Relaxed surfaces of LuOsB2 (Pnma)

Miller indices refer to the conventional cell with roughly a = 5.8 Å, b = 5.3 Å, c = 6.3 Å. A slab's termination, or an adsorbate's site, needn't be the most stable one. Unless it was free, the lattice is the bulk crystal's, which may come from another functional.

A (011) slab (24 B, 12 Lu and 12 Os atoms), relaxed in r2SCAN:
48
Lattice="5.7782 0 0 0 8.1833 0 0 0 26.6538" pbc="T T F"
Lu 5.7 3.344 7.787
Lu 2.968 7.435 7.787
B 5.078 0.888 7.954
B 3.59 4.98 7.954
B 3.556 3.658 8.964
B 5.111 7.749 8.964
Os 1.032 0.922 9.16
Os 1.858 5.014 9.16
B 2.004 2.846 9.42
B 0.885 6.937 9.42
Os 3.847 1.648 9.515
Os 4.821 5.74 9.515
B 2.06 1.75 10.877
B 0.829 5.842 10.877
Lu 0.064 3.3 11.026
Lu 2.825 7.391 11.026
Lu 5.714 0.022 11.653
Lu 2.954 4.114 11.653
B 3.692 1.56 11.752
B 4.976 5.651 11.752
B 3.699 0.446 13.132
Os 1.851 1.744 13.057
B 4.968 4.537 13.132
Os 1.039 5.836 13.057
B 0.81 3.646 13.522
B 2.079 7.738 13.522
Os 4.74 2.347 13.597
Os 3.928 6.439 13.597
B 0.802 2.532 14.902
B 2.087 6.624 14.902
Lu 2.825 4.069 15.001
Lu 0.064 8.161 15.001
Lu 2.953 0.792 15.628
Lu 5.714 4.884 15.628
B 4.949 2.341 15.777
B 3.718 6.433 15.777
Os 0.957 2.444 17.139
Os 1.932 6.535 17.139
B 4.894 1.246 17.233
B 3.774 5.338 17.233
Os 3.921 3.17 17.494
Os 4.747 7.261 17.494
B 0.667 0.434 17.69
B 2.222 4.526 17.69
B 2.188 3.204 18.699
B 0.701 7.295 18.699
Lu 2.811 0.748 18.867
Lu 0.079 4.839 18.867

A (211) slab (40 B, 20 Lu and 20 Os atoms), relaxed in r2SCAN:
80
Lattice="8.1833 0 0 1.4632 9.9102 0 0 0 26.5125" pbc="T T F"
B 1.761 0.089 7.893
B 3.682 2.975 8.127
B 2.341 5.907 8.249
Lu 8.883 9.822 8.228
Os 5.72 2.631 8.296
Lu 8.191 4.713 8.331
B 5.288 7.752 8.258
B 2.497 4.175 8.546
Lu 4.805 5.337 8.51
Os 3.239 7.973 8.453
Lu 4.118 0.387 8.718
Os 1.697 2.012 8.758
B 1.121 6.951 8.867
Os 7.139 7.526 9.119
B 7.771 2.289 9.215
B 3.043 9.833 9.615
B 6.612 3.403 10.005
B 0.432 1.045 10.318
Os 2.453 5.837 10.474
B 8.475 6.278 10.45
B 7.147 9.139 10.522
Lu 4.036 3.125 10.635
Os 6.486 1.286 10.779
Lu 4.76 7.987 10.792
Lu 1.475 8.556 11.036
Os 6.538 5.327 11.069
Lu 0.783 3.597 11.171
B 4.552 0.329 11.326
B 7.329 7.397 11.281
Os 2.4 0.85 11.414
B 4.379 5.547 11.49
B 6.423 3.232 11.842
B 3.215 6.675 12.325
B 5.267 4.352 12.631
Os 7.273 9.065 12.772
B 2.3 2.498 12.878
B 5.102 9.592 12.851
Lu 8.866 6.361 13.007
Lu 8.157 1.322 13.109
Os 3.115 4.587 13.09
Lu 4.849 1.949 13.403
Os 3.171 8.593 13.423
Lu 5.603 6.82 13.506
B 2.523 0.772 13.635
B 1.185 3.589 13.662
Os 7.197 4.116 13.741
B 9.203 8.829 13.882
B 3.071 6.506 14.188
B 6.583 0.038 14.671
B 1.908 7.634 15.022
Os 2.423 2.421 15.098
B 8.455 2.942 15.187
B 7.141 5.784 15.232
Lu 5.503 9.583 15.342
Os 7.932 7.854 15.444
Lu 4.811 4.625 15.477
Os 6.52 1.985 15.734
Lu 1.526 5.194 15.72
Lu 0.787 0.146 15.877
B 7.322 4.042 15.991
Os 3.833 7.344 16.039
B 5.994 6.903 16.062
B 4.391 2.226 16.195
B 7.858 9.778 16.507
B 3.244 3.348 16.898
B 5.235 0.981 17.297
Os 7.33 5.655 17.394
B 5.166 6.23 17.646
Os 3.126 1.258 17.754
Lu 0.705 2.884 17.794
Lu 1.481 7.844 18.003
B 3.789 9.006 17.967
Os 3.047 5.208 18.06
Os 7.287 0.64 18.216
Lu 6.279 8.468 18.181
Lu 5.587 3.359 18.284
B 0.999 5.429 18.254
B 3.945 7.274 18.264
B 1.141 0.296 18.385
B 3.063 3.182 18.619

A (112) slab (40 B, 20 Lu and 20 Os atoms), relaxed in r2SCAN with the first 26 atoms held:
80
Lattice="7.8028 0 0 -0.7551 9.9892 0 0 0 26.9673" pbc="T T F"
Lu 2.222 7.951 11.503
Os 4.784 9.498 11.482
B 6.555 1.476 11.648
Lu 2.686 2.896 11.552
B 5.604 5.684 11.681
B 3.584 0.525 11.814
Os 6.924 7.437 12.021
B 4.415 4.666 12.504
B 2.633 5.323 12.577
Os 0.124 2.553 13.06
B 3.464 9.465 13.267
B 1.444 4.305 13.4
B 0.493 8.513 13.433
Lu 4.362 7.093 13.529
Os 2.264 0.491 13.599
Lu 4.825 2.038 13.578
Lu 6.501 4.932 13.945
Os 1.26 6.479 13.924
Lu 6.21 9.866 13.994
B 2.08 2.665 14.123
B 2.276 8.446 14.09
B 7.108 7.495 14.257
Os 3.4 4.418 14.463
B 0.891 1.647 14.947
B 6.912 2.304 15.019
Os 3.648 9.523 15.502
B 4.309 1.021 7.801
B 2.733 1.46 7.881
Os -0.563 8.585 8.422
Lu 4.258 3.309 8.457
B 3.388 5.625 8.504
B 1.406 0.351 8.572
B 0.501 4.505 8.648
Lu 3.949 8.107 8.589
B 2.176 4.512 8.752
Os 1.407 6.535 8.844
Lu 6.477 0.996 8.995
Os 1.316 2.494 9.062
Lu 6.199 5.88 9.073
B 1.424 8.694 9.115
B 7.177 3.537 9.382
Os 3.374 0.417 9.616
B 0.089 7.6 10.143
B 6.089 8.37 10.092
Os 3.669 5.635 10.648
B -0.073 2.5 10.813
B 4.908 7.33 10.939
B 4.785 1.526 11.008
Lu 0.809 0.139 11.123
Os 5.745 3.52 11.079
Lu 0.531 5.086 11.18
B -0.068 6.45 15.738
B 5.721 1.293 15.856
Lu 0.844 4.091 15.936
B 4.795 5.486 15.922
Os 5.787 7.483 16.047
Lu 0.556 9.002 16.049
Lu 2.998 1.884 16.344
Os 5.557 3.427 16.43
Lu 2.724 6.856 16.352
B 6.532 5.422 16.561
B 5.66 9.645 16.585
B 3.569 4.478 16.701
Os 7.662 1.361 16.881
B 4.463 8.628 17.423
B 2.73 9.449 17.384
Os 0.204 6.463 17.883
B 4.152 3.458 18.153
Os 2.205 4.496 18.376
Lu 5.155 1.14 18.5
Lu 4.814 6.018 18.497
Os 2.129 0.408 18.702
B 1.206 8.175 18.676
B 1.36 2.476 18.788
Lu 7.149 3.819 18.809
B 3.019 2.486 18.868
B 2.081 6.635 18.898
Lu 6.601 8.874 18.897
B 0.131 1.387 19.028
Os 3.294 8.37 19.072

A (213) slab (56 B, 28 Lu and 28 Os atoms), relaxed in r2SCAN:
112
Lattice="10.0177 0 0 -2.1566 11.778 0 0 0 26.9986" pbc="T T F"
Os 6.477 10.763 7.978
B -0.862 8.077 8.075
Lu 1.123 0.477 8.252
Lu 5.975 0.533 8.267
B 8.091 9.505 8.27
B 2.355 10.205 8.273
B 3.225 7.267 8.719
Os 4.29 9.201 8.656
Os 0.302 9.597 8.721
B 2.223 8.593 8.795
B 6.444 8.849 8.796
B 1.429 11.495 8.779
Lu 5.588 6.459 9.004
Lu 0.855 6.607 8.978
B 8.475 0.582 9.257
Os 5.889 3.265 9.426
Os 8.048 7.768 9.713
B 5.335 10.732 9.703
B 7.543 2.016 9.785
Lu 8.357 4.667 9.796
B 1.718 2.486 9.879
Lu 3.259 4.515 9.882
Os 3.621 1.433 10.1
B 0.312 11.289 10.21
B 0.84 3.857 10.312
Os -0.358 2.023 10.4
B 5.794 1.509 10.676
Lu 7.924 10.64 10.675
B 1.545 0.89 10.752
Lu 2.876 10.618 10.77
B 5.698 4.682 10.91
Os 3.175 7.382 10.883
B 4.828 2.947 11.241
Os 7.459 0.224 11.358
B -0.989 6.679 11.379
Lu 5.61 8.809 11.438
B 4.762 6.092 11.472
Lu 0.522 8.754 11.518
Os 0.939 5.596 11.708
B -0.25 3.712 11.817
B 8.122 8.085 11.91
Os 6.925 6.175 11.977
Lu 2.284 2.983 12.344
Lu 7.334 3.067 12.271
B 8.846 5.103 12.335
B 3.094 5.703 12.299
Os 0.373 11.587 12.443
B 2.932 8.81 12.539
B 2.162 7.099 12.847
Os 4.748 4.349 12.943
B 6.294 10.859 13.011
Lu -0.065 1.137 13.105
Lu 5.005 1.205 13.106
B 2.021 10.219 13.099
B 7.018 7.855 13.42
Os 8.19 9.759 13.398
B 7.527 0.478 13.579
Os 4.199 10.352 13.6
Lu -0.477 7.128 13.893
Lu 4.594 7.196 13.894
B 0.35 9.892 13.9
B 6.095 9.252 13.988
Os -0.22 3.984 14.056
B 2.366 1.234 14.151
B -0.561 11.301 14.459
Os 1.998 8.524 14.556
B 1.434 2.63 14.7
B 5.7 3.23 14.663
Lu 7.212 5.265 14.727
Lu 2.244 5.35 14.654
Os 7.621 2.158 15.021
B 6.423 0.248 15.088
B 4.778 4.621 15.182
Os 3.59 2.737 15.291
B -0.233 2.24 15.527
Lu 1.849 11.357 15.48
B 5.517 1.654 15.619
Os 7.086 8.109 15.641
Lu 6.779 11.302 15.561
B -0.3 5.385 15.758
Os 1.354 0.951 16.116
B 8.848 3.651 16.089
B 2.983 7.443 16.246
Lu -0.504 9.493 16.229
B 8.752 6.824 16.323
Lu 4.465 9.471 16.323
Os 4.886 6.31 16.599
B 3.688 4.476 16.686
B 2.06 8.822 16.789
Os 0.907 6.9 16.899
Lu 1.269 3.818 17.116
B 2.81 5.847 17.12
Lu 6.188 3.666 17.202
B 7.003 6.317 17.214
Os 6.498 0.565 17.286
B 7.054 9.379 17.296
Os 8.657 5.068 17.573
B 6.071 7.751 17.742
Lu 3.673 1.726 18.02
Lu 8.957 1.874 17.995
B 0.942 8.616 18.22
B 5.945 11.262 18.203
B 0.149 11.518 18.203
B 1.303 1.066 18.28
Os 2.069 10.514 18.277
Os -1.918 10.91 18.343
Lu 8.571 7.8 18.732
Lu 3.406 7.856 18.747
B 0.017 9.906 18.726
B 4.298 10.606 18.729
B 5.39 0.256 18.924
Os 5.912 9.348 19.02

A (221) slab (48 B, 24 Lu and 24 Os atoms), relaxed in r2SCAN:
96
Lattice="7.8028 0 0 3.5239 13.1513 0 0 0 26.0285" pbc="T T F"
Lu 9.923 12.17 7.708
B 5.043 11.099 7.791
Lu 4.332 6.447 7.972
B 2.398 7.953 8.058
Os 5.657 2.184 8.336
B 2.659 4.544 8.287
B 7.577 1.164 8.436
B 4.239 3.836 8.355
Os 3.636 9.614 8.437
Lu 2.541 1.896 8.554
B 7.218 7.04 8.567
Os 6.794 11.899 8.567
Os 9.156 6.312 8.707
Lu 8.264 9.427 8.944
B 4.709 0.442 8.975
B 5.73 10.072 8.984
B 1.459 4.071 9.43
Lu 6.445 4.768 9.554
B 6.475 0.68 9.658
Os 5.799 8.111 9.845
Lu 4.33 12.497 9.89
B 10.404 10.478 10.048
Os 7.932 2.406 10.12
B 3.51 0.015 10.253
B 7.767 7.133 10.251
Os 3.388 4.765 10.385
B 4.404 9.764 10.425
Lu 2.652 7.83 10.644
Os 9.04 12.168 10.569
Lu 4.755 2.308 10.936
B 4.787 6.392 10.857
B 2.071 3.107 10.956
B 9.218 10.069 11.315
B 6.549 6.712 11.438
Lu 6.492 10.891 11.431
Os 2.254 1.016 11.73
Lu 8.625 5.288 11.734
B 6.913 3.264 11.929
Os 7.915 8.435 12.023
B 3.602 6.03 12.144
Os 3.445 10.73 12.101
B 7.707 13.101 12.053
B 0.881 2.71 12.22
Lu 6.977 0.709 12.434
Os 5.561 4.972 12.406
Lu 4.859 8.258 12.725
B 4.773 12.42 12.729
B 9.862 9.136 12.842
B 5.744 2.869 13.187
Lu 2.944 3.746 13.303
B 6.553 12.736 13.299
Os 2.242 7.033 13.622
Lu 8.629 11.296 13.595
B 6.922 9.295 13.808
Os 4.358 1.274 13.927
B 4.201 5.974 13.885
Os 7.69 3.57 14.005
B 3.62 12.055 13.975
B 8.693 8.741 14.099
Lu 6.98 6.717 14.294
Os 5.549 10.989 14.298
Lu 1.311 1.114 14.597
B 9.056 5.293 14.59
B 6.388 1.935 14.713
B 5.732 8.898 15.073
Lu 3.048 9.697 15.092
B 3.015 5.613 15.171
Lu 5.151 4.174 15.385
Os 10.089 12.988 15.459
B 3.399 2.241 15.603
Os 4.415 7.24 15.644
B 7.838 4.872 15.778
B 4.293 11.989 15.776
Os 7.673 9.599 15.908
B 5.201 1.527 15.981
Lu 6.997 12.659 16.139
Os 2.003 3.894 16.184
B 9.13 11.325 16.37
Lu 9.161 7.237 16.475
B 6.344 7.934 16.599
B 2.073 1.933 17.045
Lu 7.342 2.577 17.084
B 10.897 11.563 17.053
Os 6.45 5.693 17.321
Os 1.009 0.105 17.461
B 8.388 4.965 17.461
Lu 5.262 10.109 17.474
Os 4.167 2.39 17.592
B 8.029 10.841 17.592
B 5.144 7.461 17.742
B 3.564 8.169 17.673
Os 9.948 9.821 17.692
B 5.405 4.052 17.971
Lu 3.471 5.558 18.056
B 2.76 0.905 18.237
Lu 9.206 12.987 18.321

A (212) slab (48 B, 24 Lu and 24 Os atoms), relaxed in r2SCAN:
96
Lattice="8.5357 0 0 3.9116 11.3169 0 0 0 26.6486" pbc="T T F"
Lu 3.985 10.611 7.652
B 4.734 6.566 7.965
B 10.202 9.561 8.01
Lu 2.833 4.763 8.224
Os 2.913 7.744 8.224
B 4.975 8.306 8.175
B 9.308 8.187 8.313
B 6.241 9.394 8.251
Lu 4.519 1.764 8.427
B 9.539 6.563 8.36
Os 5.56 4.761 8.534
B 10.165 11.089 8.614
Os 1.573 1.731 8.653
B 6.298 11.084 8.683
Os 8.229 10.017 8.89
Lu 7.186 7.154 8.973
Lu 8.498 4.135 9.465
Os 7.382 1.188 9.83
B 0.822 0.157 9.927
B 6.213 3.058 9.874
B 2.318 2.997 10.089
B 5.46 0.083 10.218
Lu 11.347 9.552 10.344
Os 5.656 9.57 10.399
B 6.233 4.709 10.525
Os 10.027 6.54 10.465
Lu 4.435 6.658 10.471
B 0.809 1.9 10.618
B 2.3 4.627 10.792
B 5.461 1.728 10.868
Os 4.297 3.624 10.884
Lu 3.188 0.678 11.131
Lu 8.531 9.001 11.536
Os 7.414 6.046 11.832
B 6.239 7.934 11.775
B 9.395 5.033 11.938
B 10.808 7.795 12.092
Lu 7.373 3.074 12.207
B 5.491 4.946 12.203
Os 1.723 3.007 12.28
Os 6.085 0.168 12.366
Lu 0.441 0.158 12.482
B 6.243 9.586 12.477
B 9.404 6.671 12.606
Os 4.319 8.484 12.829
B 10.833 9.435 12.786
B 5.498 6.601 12.869
Lu 3.184 5.531 13.126
Lu 4.639 2.525 13.523
B 2.325 1.455 13.78
Os 7.416 10.889 13.82
B 9.437 9.938 13.863
B 6.955 1.385 14.043
Lu 7.382 7.898 14.167
B 5.491 9.787 14.172
Os 10.274 7.887 14.283
B 2.333 3.11 14.445
Os 6.1 5.048 14.369
Lu 8.986 4.982 14.441
B 5.551 0.261 14.557
B 6.964 3.023 14.711
Os 8.945 2.01 14.816
B 1.584 0.122 14.873
Lu 11.739 10.372 15.113
Lu 4.635 7.378 15.517
Os 3.527 4.432 15.764
B 2.363 6.328 15.781
B 5.523 3.429 15.857
B 7.014 6.156 16.031
B 1.59 3.347 16.123
Lu 3.388 1.398 16.178
Os 6.332 1.515 16.183
Os 6.079 9.803 16.25
Lu 8.924 9.821 16.305
B 10.899 7.973 16.43
B 5.505 5.059 16.56
B 7.001 7.899 16.722
B 10.146 4.998 16.775
Os 8.977 6.868 16.819
Lu 7.861 3.921 17.184
Lu 0.637 0.902 17.676
Os 3.505 9.356 17.759
Os 6.25 6.325 17.995
B 5.437 8.288 17.966
B 10.105 8.284 18.034
Os 2.263 3.295 18.115
Lu 3.304 6.291 18.221
B 6.82 1.493 18.289
B 10.963 11.186 18.336
Os 4.91 0.312 18.424
Lu 4.99 3.293 18.425
B 5.494 9.979 18.397
B 6.76 11.066 18.474
B 10.068 9.812 18.639
B 3.089 1.489 18.684
Lu 7.75 8.762 18.996

A (112) slab (40 B, 20 Lu and 20 Os atoms), relaxed in r2SCAN:
80
Lattice="7.8028 0 0 -0.7551 9.9892 0 0 0 27.3788" pbc="T T F"
B 2.709 1.452 7.967
B 3.383 5.607 8.444
Os -0.538 8.575 8.373
B 1.461 0.276 8.478
Lu 4.232 3.274 8.539
Lu 3.982 8.054 8.538
B 0.491 4.521 8.581
Os 1.401 6.532 8.764
Os 1.302 2.527 8.937
B 2.179 4.518 8.865
B 1.525 8.692 8.859
Lu 6.497 0.963 8.962
Lu 6.194 5.859 8.986
B 7.133 3.525 9.261
Os 3.439 0.409 9.516
B 6.112 8.356 10.041
B 0.066 7.539 10.079
Os 3.666 5.61 10.588
B -0.09 2.495 10.71
B 4.784 1.525 10.895
B 4.914 7.318 10.885
Os 5.747 3.542 11.022
Lu 0.843 0.149 11.058
Lu 0.521 5.072 11.118
Lu 2.221 7.958 11.427
Os 4.793 9.466 11.405
B 6.543 1.484 11.504
Lu 2.674 2.88 11.473
B 5.608 5.682 11.617
B 3.593 0.527 11.725
Os 6.936 7.45 11.959
B 4.426 4.656 12.451
B 2.635 5.303 12.498
Os 0.116 2.549 12.969
B 3.451 9.463 13.164
B 1.446 4.293 13.331
B 0.492 8.513 13.378
Os 2.264 0.509 13.53
Lu 4.836 2.042 13.474
Lu 4.354 7.094 13.469
Os 1.26 6.461 13.848
Lu 6.491 4.928 13.905
Lu 6.218 9.866 13.91
B 2.078 2.677 14.048
B 2.276 8.447 14.001
B 7.12 7.497 14.215
Os 3.408 4.421 14.41
B 0.888 1.667 14.881
B 6.9 2.314 14.928
Os 3.636 9.509 15.419
B -0.069 6.443 15.653
B 5.718 1.288 15.762
Lu 0.85 4.09 15.906
B 4.783 5.487 15.874
Os 5.779 7.493 15.973
Lu 0.548 9.001 15.952
Lu 3.002 1.898 16.261
Lu 2.681 6.822 16.321
Os 5.579 3.429 16.357
B 6.543 5.445 16.484
B 5.657 9.641 16.494
B 3.614 4.476 16.669
Os 7.661 1.361 16.79
B 4.459 8.603 17.338
B 2.703 9.421 17.3
Os 0.085 6.561 17.863
B 4.194 3.446 18.117
Lu 5.133 1.111 18.392
Os 2.222 4.443 18.442
Lu 4.83 6.007 18.416
B 1.345 2.452 18.514
B 1.243 8.267 18.52
Os 2.123 0.438 18.615
B 3.033 2.449 18.798
Lu 7.095 3.696 18.84
Lu 6.59 8.905 18.841
B 0.141 1.363 18.935
B 2.062 6.694 18.9
Os 3.307 8.385 19.005
B 0.815 5.518 19.412

A (121) slab (40 B, 20 Lu and 20 Os atoms), relaxed in r2SCAN:
80
Lattice="8.5357 0 0 -0.7125 9.9923 0 0 0 26.4136" pbc="T T F"
Os -0.345 9.893 7.904
B 2.184 0.796 8.126
B 6.911 0.64 8.29
Lu 3.393 3.662 8.33
Lu 2.949 8.52 8.33
B 1.259 4.787 8.61
B 6.133 6.247 8.697
Os 5.804 8.453 8.664
B 5.75 4.553 8.851
B 2.337 6.074 8.869
Lu 0.361 2.507 8.952
Lu 0.028 7.287 9.067
B 5.43 0.293 9.151
Os 6.008 2.445 9.178
B 0.911 9.854 9.515
Os 3.481 1.115 9.791
Os 4.339 6.111 9.817
B 2.321 6.982 10.335
B 6.237 7.255 10.285
Lu 7.127 9.97 10.644
Os 1.754 4.843 10.657
Lu 7.391 4.888 10.698
B 5.434 1.241 10.866
B 2.349 2.685 10.932
B 1.633 0.978 11.033
B 6.932 2.441 11.102
Lu 4.355 8.74 11.331
Os 1.456 8.807 11.269
Lu 4.626 3.713 11.44
B 0.892 6.664 11.559
B 5.471 6.392 11.74
Os 0.427 2.492 12.02
Os 7.421 7.483 12.081
B 2.345 3.589 12.45
B 6.939 3.344 12.605
Os 6.343 1.177 12.846
Lu 3.171 6.341 12.808
Lu 3.438 1.268 12.851
B 0.886 7.59 13.064
B 5.485 7.312 13.225
B 6.25 9.052 13.189
B 2.313 8.775 13.35
Lu 0.741 0.031 13.606
Lu 0.474 5.104 13.563
Os 6.104 5.195 13.568
B 5.509 3.028 13.809
B 1.566 2.783 13.964
Os 4.314 8.882 14.332
Os 3.485 3.88 14.394
B 6.263 9.973 14.674
B 2.307 9.7 14.854
Lu 7.821 2.659 14.973
Os 1.743 7.557 15.145
Lu 7.38 7.624 15.083
B 5.515 3.931 15.312
B 2.279 5.394 15.381
B 1.563 3.687 15.482
B 7.013 5.131 15.547
Lu 5.057 1.484 15.716
Os 2.157 1.529 15.756
Lu 4.608 6.394 15.769
B 5.498 9.11 16.128
B 0.878 9.382 16.079
Os 8.108 0.261 16.597
Os 0.43 5.257 16.623
B 2.288 6.51 16.899
Os 6.439 3.927 17.236
B 7.017 6.079 17.263
Lu 3.171 9.078 17.346
B 1.575 0.298 17.545
Lu 3.55 3.865 17.462
B 6.697 1.819 17.562
B 6.314 0.125 17.716
B 2.653 1.585 17.804
Os 5.931 7.911 17.75
Lu 0.519 2.71 18.084
B 5.537 5.733 18.124
Lu 0.25 7.845 18.084
B 1.727 5.576 18.288
Os 3.544 6.472 18.509

A (123) slab (56 B, 28 Lu and 28 Os atoms), relaxed in r2SCAN:
112
Lattice="10.0177 0 0 3.921 12.0695 0 0 0 27.4145" pbc="T T F"
B 5.122 10.164 7.982
Lu 11.569 8.282 8.349
Lu 6.829 8.403 8.33
B 9.226 9.266 8.288
B 8.182 10.472 8.612
B 4.048 11.422 8.727
B 4.438 0.033 8.913
Os 8.571 0.725 8.88
B 12.424 10.659 8.911
Os 10.293 11.017 8.893
Os 6.304 11.353 9.137
B 11.73 5.887 9.375
Os 4.021 9.337 9.426
Lu 1.012 1.936 9.731
Lu 5.941 1.902 9.736
B 5.879 4.701 9.74
Lu 8.324 4.038 9.758
Lu 3.428 4.09 9.76
B 3.528 1.06 9.859
B 10.621 6.863 10.104
Os 9.19 8.366 10.195
B 5.078 7.644 10.357
B 4.905 5.847 10.508
Os 6.954 6.512 10.492
B 11.392 11.978 10.45
B 8.442 1.556 10.74
Os 3.05 6.904 10.679
B 9.105 6.289 10.881
Os 10.791 4.844 10.961
B 2.462 0.255 11.161
Lu 6.573 9.464 11.392
Lu 11.655 9.566 11.358
Lu 3.978 11.548 11.384
Lu 8.923 11.479 11.399
B 4.153 8.7 11.505
Os 3.68 2.016 11.846
B 7.501 2.613 11.834
Os 5.892 4.035 11.827
B 1.761 3.148 11.944
B 8.253 7.417 11.982
B 1.55 1.328 12.206
Os 9.645 2.484 12.341
B 9.005 9.086 12.306
B 5.828 1.912 12.418
Os 7.488 0.406 12.495
B 3.063 7.856 12.722
Lu 3.264 4.98 12.935
Lu 5.595 6.997 12.949
Lu 10.68 7.067 12.887
Lu 8.348 5.094 12.96
B 10.862 4.213 13.058
Os 6.435 11.686 13.324
B 8.092 10.153 13.38
B 4.909 2.956 13.508
Os 4.272 9.607 13.512
B 12.377 10.793 13.601
B 12.167 8.897 13.813
B 5.697 4.664 13.906
Os 10.254 10.082 13.903
B 6.434 9.537 14.035
Os 8.092 8.003 14.091
B 9.762 3.406 14.357
Lu 5.011 0.622 14.466
Lu 9.943 0.552 14.528
Lu 2.258 2.525 14.455
Lu 7.342 2.639 14.479
B 11.464 11.833 14.693
Os 3.118 7.213 14.92
B 4.778 5.708 14.997
Os 10.978 5.136 15.074
B 5.522 10.604 15.109
B 9.056 6.292 15.208
B 2.353 0.202 15.433
B 8.845 4.471 15.47
Os 4.714 3.584 15.587
B 3.104 5.007 15.58
Os 6.926 5.603 15.569
B 10.374 10.989 15.91
Lu 10.549 8.141 16.031
Lu 5.604 8.211 16.016
Lu 7.954 10.225 16.022
Lu 12.89 10.124 16.057
B 8.144 7.364 16.254
B 1.5 1.331 16.534
Os 9.833 2.776 16.453
Os 7.556 0.716 16.736
B 2.164 6.063 16.674
Os 3.652 1.108 16.923
B 5.7 1.773 16.907
B 3.135 7.711 16.964
B 9.449 12.045 17.058
Os 5.337 11.324 17.219
B 10.003 0.757 17.311
B 7.078 6.56 17.556
B 4.727 2.919 17.675
Lu 7.178 3.53 17.654
Lu 2.282 3.582 17.657
Lu 4.665 5.718 17.678
Lu 9.594 5.684 17.684
B 8.894 1.733 18.04
Os 10.506 10.352 17.989
Os 8.223 8.336 18.277
Os 12.052 6.895 18.534
B 6.168 7.587 18.502
Os 4.234 8.672 18.521
B 12.121 9.03 18.504
B 10.479 8.267 18.688
B 6.345 9.217 18.802
B 5.301 10.424 19.126
Lu 7.698 11.286 19.085
Lu 12.976 11.407 19.066
B 9.405 9.525 19.433

A (103) slab (48 B, 24 Lu and 24 Os atoms), relaxed in r2SCAN:
96
Lattice="5.2437 0 0 0 18.438 0 0 0 26.5157" pbc="T T F"
Os 1.311 1.325 7.93
Os 1.311 17.165 7.883
B 0.461 15.16 7.995
B 2.161 15.16 7.995
Lu 3.933 0.327 8.25
Lu 3.933 3.603 8.281
Lu 1.311 9.534 8.291
Lu 1.311 12.78 8.341
B 0.406 5.648 8.493
B 2.216 5.648 8.493
B 3.12 7.024 8.475
B 4.745 7.024 8.475
B 3.025 16.418 8.854
B 4.841 16.418 8.854
Os 3.933 11.393 9.002
Os 3.933 14.392 8.999
Os 1.311 4.052 9.512
B 0.377 2.038 9.713
B 2.245 2.038 9.713
Os 1.311 7.131 9.744
Lu 3.933 8.765 10.192
B 0.41 11.076 10.178
B 2.212 11.076 10.178
B 3.023 12.82 10.335
B 4.842 12.82 10.335
Lu 1.311 15.056 10.429
Lu 1.311 18.142 10.394
Lu 3.933 5.69 10.477
B 3.062 3.381 10.756
B 4.803 3.381 10.756
Os 3.933 16.778 10.856
Os 3.933 1.356 10.951
Os 1.311 9.521 11.519
Os 1.311 12.495 11.716
B 0.434 7.482 11.775
B 2.188 7.482 11.775
Lu 3.933 11.165 12.245
B 0.43 16.535 12.231
B 2.192 16.535 12.231
Lu 1.311 2.073 12.29
Lu 1.311 5.117 12.304
Lu 3.933 14.236 12.275
B 3.067 18.207 12.347
B 4.798 18.207 12.347
B 3.051 8.853 12.732
B 4.815 8.853 12.732
Os 3.933 3.764 12.808
Os 3.933 6.815 12.998
Os 1.311 14.915 13.518
Os 1.311 17.966 13.707
B 0.429 12.876 13.784
B 2.193 12.876 13.784
Lu 3.933 1.218 14.226
B 0.446 3.523 14.168
B 2.176 3.523 14.168
Lu 1.311 7.494 14.24
Lu 3.933 16.613 14.212
B 3.052 5.195 14.285
B 4.814 5.195 14.285
Lu 1.311 10.564 14.271
B 3.056 14.248 14.741
B 4.809 14.248 14.741
Os 3.933 9.235 14.8
Os 3.933 12.209 14.996
Os 1.311 1.936 15.565
Os 1.311 4.952 15.66
B 0.44 18.349 15.76
B 2.182 18.349 15.76
Lu 1.311 16.04 16.038
Lu 3.933 3.588 16.122
Lu 3.933 6.673 16.086
B 0.401 8.91 16.181
B 2.22 8.91 16.181
B 3.032 10.654 16.338
B 4.834 10.654 16.338
Lu 1.311 12.965 16.323
B 2.999 1.254 16.803
B 4.866 1.254 16.803
Os 3.933 14.599 16.771
Os 3.933 17.678 17.003
Os 1.311 7.338 17.517
Os 1.311 10.337 17.514
B 0.403 5.312 17.662
B 2.219 5.312 17.662
B 0.499 14.706 18.041
B 2.123 14.706 18.041
B 3.028 16.082 18.023
B 4.838 16.082 18.023
Lu 3.933 8.95 18.175
Lu 3.933 12.196 18.224
Lu 1.311 18.127 18.235
Lu 1.311 2.965 18.266
B 3.083 6.57 18.52
B 4.783 6.57 18.52
Os 3.933 1.966 18.586
Os 3.933 4.565 18.633
